Relaxed structures: I41/amd ZrSiO4(100) on Fm-3m CdF2(111)

2 cells of ZrSiO4(100) on 6 of CdF2(111), with [010] along [1-21]; the film is strained by −0.3% and −4.8% in the plane and +2.0% along its normal. The learned potential PET-MAD placed the film on the substrate, for up to three pairs of terminations. DFT then relaxed up to 6 Å on each side of the interface, with the rest of the substrate held and the rest of the film rigid, and the same atoms of each slab alone.

The interface (36 Cd, 72 F, 96 O, 24 Si and 24 Zr atoms), relaxed in r2SCAN+rVV10:
252
Lattice="0 6.5872 0 -11.4094 0 0 0 0 51.2" pbc="T T F"
F -11.408 0.004 6.757
F -7.605 0.004 6.757
F -3.802 0.004 6.757
F -9.506 3.297 6.757
F -5.703 3.297 6.757
F -1.9 3.297 6.757
Cd -9.504 1.1 7.535
Cd -5.701 1.1 7.535
Cd -1.898 1.1 7.535
Cd -11.406 4.394 7.535
Cd -7.603 4.394 7.535
Cd -3.8 4.394 7.535
F -11.407 2.197 8.331
F -7.604 2.197 8.331
F -3.801 2.197 8.331
F -9.506 5.491 8.331
F -5.703 5.491 8.331
F -1.899 5.491 8.331
F -9.507 1.099 9.874
F -5.704 1.099 9.874
F -1.901 1.099 9.874
F -7.605 4.393 9.874
F -3.802 4.393 9.874
F 0.001 4.393 9.874
Cd -7.606 2.196 10.637
Cd -3.803 2.196 10.637
Cd 0.001 2.196 10.637
Cd -9.507 5.489 10.637
Cd -5.704 5.489 10.637
Cd -1.901 5.489 10.637
F -7.607 0 11.42
F -3.804 0 11.42
F 0 0 11.42
F -9.508 3.293 11.42
F -5.705 3.293 11.42
F -1.902 3.293 11.42
F -7.606 2.196 12.959
F -3.803 2.196 12.959
F 0 2.196 12.959
F -9.508 5.489 12.959
F -5.705 5.489 12.959
F -1.902 5.489 12.959
Cd -7.606 0 13.735
Cd -3.803 0 13.735
Cd 0 0 13.735
Cd -9.508 3.294 13.735
Cd -5.705 3.294 13.735
Cd -1.902 3.294 13.735
F -9.508 1.098 14.512
F -5.705 1.098 14.512
F -1.902 1.098 14.512
F -7.606 4.391 14.512
F -3.803 4.391 14.512
F 0 4.391 14.512
F -7.606 0 16.064
F -3.803 0 16.064
F 0 0 16.064
F -9.508 3.294 16.064
F -5.705 3.294 16.064
F -1.902 3.294 16.064
Cd -9.508 1.098 16.84
Cd -5.705 1.098 16.84
Cd -1.902 1.098 16.84
Cd -7.606 4.391 16.84
Cd -3.803 4.391 16.84
Cd 0 4.391 16.84
F -7.606 2.196 17.617
F -3.803 2.196 17.617
F 0 2.196 17.617
F -9.508 5.489 17.617
F -5.705 5.489 17.617
F -1.902 5.489 17.617
F -5.669 1.053 19.15
F -1.967 1.078 19.158
F -9.48 1.157 19.182
F -0.036 4.346 19.15
F -3.738 4.373 19.156
F -7.632 4.454 19.181
Cd -11.407 2.153 19.945
Cd -3.832 2.175 19.936
Cd -7.576 2.277 19.946
Cd -5.71 5.45 19.945
Cd -1.876 5.464 19.937
Cd -9.538 5.569 19.949
F -5.665 3.269 20.605
F -0.045 6.558 20.605
F -7.558 0.123 20.692
F -1.891 3.17 20.723
F -9.555 3.406 20.692
F -3.818 6.471 20.718
F -7.665 2.583 22.323
F -9.46 5.871 22.321
F -1.959 0.533 22.441
F -11.053 1.957 22.4
F -3.753 3.826 22.439
F -6.074 5.258 22.401
F -5.33 1.197 22.545
F -0.389 4.481 22.553
Cd -7.466 0.291 22.935
Cd -9.661 3.574 22.93
Cd -1.776 2.851 22.965
Cd -3.942 6.157 22.954
Cd -5.705 3.236 23.374
Cd -0.008 6.524 23.373
F -8.648 1.42 24.366
F -2.958 1.783 24.419
F -8.525 4.722 24.376
F -2.805 5.085 24.429
O -0.416 1.501 25.084
O -6.124 1.748 25.114
O -5.352 4.792 25.089
O -11.052 5.048 25.12
O -9.736 2.85 26.243
O -7.44 6.144 26.25
O -4.038 0.385 26.284
Si -10.775 1.614 26.316
Si -5.071 1.626 26.34
O -1.729 3.68 26.283
Si -6.402 4.905 26.32
Si -0.698 4.922 26.343
Zr -7.899 1.633 26.394
Zr -2.194 1.605 26.404
Zr -9.279 4.927 26.397
Zr -3.574 4.899 26.407
O -9.719 0.406 26.48
O -4.02 2.838 26.501
O -7.458 3.697 26.481
O -1.748 6.134 26.511
O -6.058 1.546 27.609
O -0.34 1.691 27.596
O -11.12 4.838 27.611
O -5.427 4.983 27.6
O -8.281 1.641 28.492
O -2.57 1.602 28.499
O -8.897 4.936 28.494
O -3.199 4.894 28.5
O -10.325 0.401 29.724
O -4.617 0.394 29.743
Si -9.292 1.624 29.735
Zr -6.444 1.62 29.728
Si -3.587 1.619 29.737
Zr -0.736 1.622 29.726
O -10.323 2.847 29.743
O -4.622 2.84 29.722
O -6.854 3.694 29.724
O -1.151 3.688 29.743
Zr -10.735 4.913 29.729
Si -7.887 4.917 29.737
Zr -5.033 4.915 29.727
Si -2.182 4.911 29.738
O -6.857 6.141 29.746
O -1.149 6.135 29.724
O -8.282 1.624 30.977
O -2.577 1.624 30.977
O -8.899 4.911 30.976
O -3.194 4.911 30.976
O -6.048 1.621 31.853
O -0.344 1.621 31.853
O -11.133 4.914 31.852
O -5.428 4.914 31.852
O -9.711 0.396 33.096
O -4.006 0.396 33.096
Si -10.744 1.62 33.099
Zr -7.881 1.621 33.099
Si -5.039 1.62 33.099
Zr -2.176 1.621 33.099
O -9.713 2.847 33.099
O -4.008 2.847 33.099
O -7.469 3.689 33.101
O -1.764 3.689 33.101
Zr -9.299 4.914 33.099
Si -6.436 4.915 33.099
Zr -3.594 4.914 33.099
Si -0.731 4.915 33.099
O -7.469 6.138 33.098
O -1.764 6.138 33.098
O -6.046 1.618 34.346
O -0.341 1.618 34.346
O -11.134 4.917 34.346
O -5.429 4.917 34.346
O -8.281 1.62 35.221
O -2.576 1.62 35.221
O -8.901 4.915 35.223
O -3.196 4.915 35.223
O -10.321 0.396 36.471
O -4.617 0.396 36.471
Si -9.288 1.621 36.468
Zr -6.446 1.62 36.468
Si -3.583 1.621 36.468
Zr -0.742 1.62 36.468
O -10.322 2.845 36.467
O -4.617 2.845 36.467
O -6.858 3.689 36.466
O -1.154 3.689 36.466
Zr -10.733 4.915 36.468
Si -7.891 4.914 36.468
Zr -5.029 4.915 36.468
Si -2.187 4.914 36.468
O -6.861 6.141 36.469
O -1.156 6.141 36.469
O -8.282 1.624 37.716
O -2.577 1.624 37.716
O -8.899 4.911 37.715
O -3.194 4.911 37.715
O -6.048 1.621 38.592
O -0.344 1.621 38.592
O -11.133 4.914 38.591
O -5.428 4.914 38.591
O -9.716 0.394 39.831
O -4.012 0.394 39.831
Si -10.746 1.62 39.831
Zr -7.897 1.62 39.842
Si -5.041 1.62 39.831
Zr -2.192 1.62 39.842
O -9.716 2.847 39.834
O -4.012 2.847 39.834
O -7.464 3.687 39.834
O -1.76 3.687 39.834
Zr -9.282 4.914 39.841
Si -6.435 4.913 39.83
Zr -3.578 4.914 39.841
Si -0.73 4.913 39.83
O -7.464 6.139 39.831
O -1.759 6.139 39.831
O -6.064 1.618 41.07
O -0.359 1.618 41.07
O -11.117 4.915 41.07
O -5.412 4.915 41.07
O -8.334 1.617 41.951
O -2.629 1.617 41.951
O -8.845 4.914 41.951
O -3.141 4.914 41.951
Zr -6.479 1.618 43.136
Zr -0.774 1.618 43.136
Zr -10.701 4.912 43.134
Zr -4.997 4.912 43.134
O -10.346 0.426 43.333
O -4.641 0.426 43.333
Si -9.241 1.617 43.321
Si -3.536 1.617 43.321
O -10.343 2.811 43.327
O -4.638 2.811 43.327
O -6.835 3.719 43.33
O -1.131 3.719 43.33
Si -7.939 4.912 43.321
Si -2.234 4.912 43.321
O -6.836 6.105 43.331
O -1.131 6.105 43.331
O -8.078 1.619 44.414
O -2.374 1.619 44.414
O -9.102 4.912 44.413
O -3.397 4.912 44.413

The strained slab of I41/amd ZrSiO4(100) alone (96 O, 24 Si and 24 Zr atoms), relaxed in r2SCAN+rVV10:
144
Lattice="0 6.5872 0 -11.4094 0 0 0 0 33.6" pbc="T T F"
O -6.256 1.621 7.176
O -0.551 1.621 7.176
O -10.93 4.914 7.175
O -5.226 4.914 7.175
O -9.688 0.431 8.256
O -3.983 0.431 8.256
Si -10.793 1.621 8.264
Si -5.088 1.621 8.264
O -9.688 2.811 8.257
O -3.983 2.811 8.257
O -7.499 3.724 8.257
O -1.794 3.724 8.257
Si -6.394 4.914 8.264
Si -0.689 4.914 8.264
O -7.498 6.104 8.256
O -1.794 6.104 8.256
Zr -7.856 1.62 8.447
Zr -2.151 1.62 8.447
Zr -9.331 4.914 8.447
Zr -3.626 4.914 8.447
O -5.993 1.62 9.632
O -0.289 1.62 9.632
O -11.193 4.915 9.632
O -5.489 4.915 9.632
O -8.265 1.621 10.515
O -2.56 1.621 10.515
O -8.922 4.916 10.515
O -3.217 4.916 10.515
Zr -6.433 1.622 11.742
Zr -0.728 1.622 11.742
O -10.32 2.847 11.748
O -4.615 2.847 11.748
O -6.866 3.689 11.748
O -1.162 3.689 11.748
Zr -10.754 4.915 11.742
Zr -5.049 4.915 11.742
O -10.319 0.396 11.751
O -4.615 0.396 11.751
Si -9.29 1.622 11.754
Si -3.585 1.622 11.754
Si -7.896 4.915 11.753
Si -2.192 4.915 11.753
O -6.867 6.141 11.75
O -1.162 6.141 11.75
O -8.285 1.625 12.993
O -2.58 1.625 12.993
O -8.902 4.913 12.992
O -3.197 4.913 12.992
O -6.052 1.622 13.869
O -0.347 1.622 13.869
O -11.136 4.915 13.868
O -5.431 4.915 13.868
O -9.714 0.397 15.113
O -4.009 0.397 15.113
Si -10.747 1.622 15.115
Zr -7.884 1.622 15.115
Si -5.042 1.622 15.115
Zr -2.18 1.622 15.115
O -9.716 2.848 15.115
O -4.011 2.848 15.115
O -7.472 3.691 15.117
O -1.767 3.691 15.117
Zr -9.302 4.915 15.115
Si -6.439 4.916 15.115
Zr -3.597 4.915 15.115
Si -0.734 4.916 15.115
O -7.472 6.14 15.114
O -1.768 6.14 15.114
O -6.049 1.619 16.362
O -0.344 1.619 16.362
O -11.137 4.919 16.362
O -5.432 4.919 16.362
O -8.284 1.622 17.237
O -2.579 1.622 17.237
O -8.904 4.916 17.239
O -3.199 4.916 17.239
O -10.324 0.397 18.487
O -4.62 0.397 18.487
Si -9.291 1.622 18.484
Zr -6.449 1.622 18.484
Si -3.587 1.622 18.484
Zr -0.745 1.622 18.484
O -10.325 2.846 18.483
O -4.62 2.846 18.483
O -6.861 3.691 18.482
O -1.157 3.691 18.482
Zr -10.737 4.916 18.484
Si -7.894 4.915 18.484
Zr -5.032 4.916 18.484
Si -2.19 4.915 18.484
O -6.864 6.142 18.485
O -1.159 6.142 18.485
O -8.285 1.625 19.732
O -2.58 1.625 19.732
O -8.902 4.913 19.731
O -3.197 4.913 19.731
O -6.052 1.622 20.608
O -0.347 1.622 20.608
O -11.136 4.915 20.607
O -5.431 4.915 20.607
O -9.719 0.395 21.847
O -4.015 0.395 21.847
Si -10.749 1.621 21.847
Si -5.044 1.621 21.847
O -9.72 2.848 21.85
O -4.015 2.848 21.85
O -7.468 3.689 21.85
O -1.763 3.689 21.85
Si -6.438 4.915 21.846
Si -0.733 4.915 21.846
O -7.467 6.141 21.847
O -1.762 6.141 21.847
Zr -7.9 1.622 21.858
Zr -2.196 1.622 21.858
Zr -9.286 4.915 21.857
Zr -3.581 4.915 21.857
O -6.067 1.619 23.087
O -0.362 1.619 23.087
O -11.12 4.916 23.086
O -5.415 4.916 23.086
O -8.337 1.619 23.968
O -2.632 1.619 23.968
O -8.848 4.915 23.967
O -3.144 4.915 23.967
Zr -6.482 1.619 25.152
Zr -0.777 1.619 25.152
Zr -10.704 4.914 25.15
Zr -5 4.914 25.15
O -10.349 0.428 25.349
O -4.644 0.428 25.349
Si -9.244 1.619 25.337
Si -3.539 1.619 25.337
O -10.346 2.812 25.343
O -4.641 2.812 25.343
O -6.838 3.721 25.346
O -1.134 3.721 25.346
Si -7.942 4.913 25.337
Si -2.237 4.913 25.337
O -6.839 6.106 25.347
O -1.134 6.106 25.347
O -8.082 1.62 26.43
O -2.377 1.62 26.43
O -9.105 4.913 26.43
O -3.4 4.913 26.43
